Relaxed surfaces of YbAgAl2 (R-3m)

Miller indices refer to the conventional cell with roughly a = 5.6 Å, c = 26.5 Å. A slab's termination, or an adsorbate's site, needn't be the most stable one. Unless it was free, the lattice is the bulk crystal's, which may come from another functional.

A (0001) slab (3 Ag, 6 Al and 3 Yb atoms), relaxed in RPBE with the first 6 atoms held:
12
Lattice="5.6558 0 0 -2.8279 4.8981 0 0 0 22.0044" pbc="T T F"
Ag 0 0 6.336
Ag 0 3.265 6.416
Yb 2.828 1.633 6.771
Al 0 1.601 8.661
Al -1.441 4.097 8.661
Al 1.441 4.097 8.661
Yb 2.828 1.633 10.251
Ag 0 3.265 10.882
Yb 0 0 11.723
Al 2.828 0.013 13.189
Al 1.425 2.442 13.189
Al 4.23 2.442 13.189

A (0001) slab with C added as an adsorbate (3 Ag, 6 Al, 1 C and 3 Yb atoms), relaxed in RPBE with the first 6 atoms held:
13
Lattice="5.6558 0 0 -2.8279 4.8981 0 0 0 22.0044" pbc="T T F"
Ag 0 0 6.336
Ag 0 3.265 6.416
Yb 2.828 1.633 6.771
Al 0 1.601 8.661
Al -1.441 4.097 8.661
Al 1.441 4.097 8.661
Yb 2.835 1.639 10.322
Ag 0.058 3.232 10.88
Yb 5.548 0.027 11.577
Al 1.604 2.487 13.184
C 3.442 3.368 13.15
Al -0.496 4.533 13.187
Al 4.459 1.817 13.725

A (0001) slab with C added as an adsorbate (3 Ag, 6 Al, 1 C and 3 Yb atoms), relaxed in RPBE with the first 6 atoms held:
13
Lattice="5.6558 0 0 -2.8279 4.8981 0 0 0 22.0044" pbc="T T F"
Ag 0 0 6.336
Ag 0 3.265 6.416
Yb 2.828 1.633 6.771
Al 0 1.601 8.661
Al -1.441 4.097 8.661
Al 1.441 4.097 8.661
Yb 2.827 1.632 10.249
Ag -0.002 3.264 10.83
Yb 2.826 4.897 11.851
C 2.825 1.631 12.633
Al -1.272 2.531 13.313
Al 1.266 2.531 13.314
Al -0.003 4.729 13.314

A (0001) slab (3 Ag, 6 Al and 3 Yb atoms), relaxed in RPBE with the first 6 atoms held:
12
Lattice="5.6558 0 0 -2.8279 4.8981 0 0 0 22.0044" pbc="T T F"
Al 2.828 0.014 6.299
Al 1.426 2.442 6.299
Al 4.23 2.442 6.299
Yb 0 0 7.778
Ag 0 3.265 8.607
Yb 2.828 1.633 9.258
Al 0.002 1.609 10.865
Al -1.435 4.093 10.869
Al 1.436 4.096 10.866
Yb 2.829 1.634 12.765
Ag 0.003 3.265 13.104
Ag 0 0.002 13.193
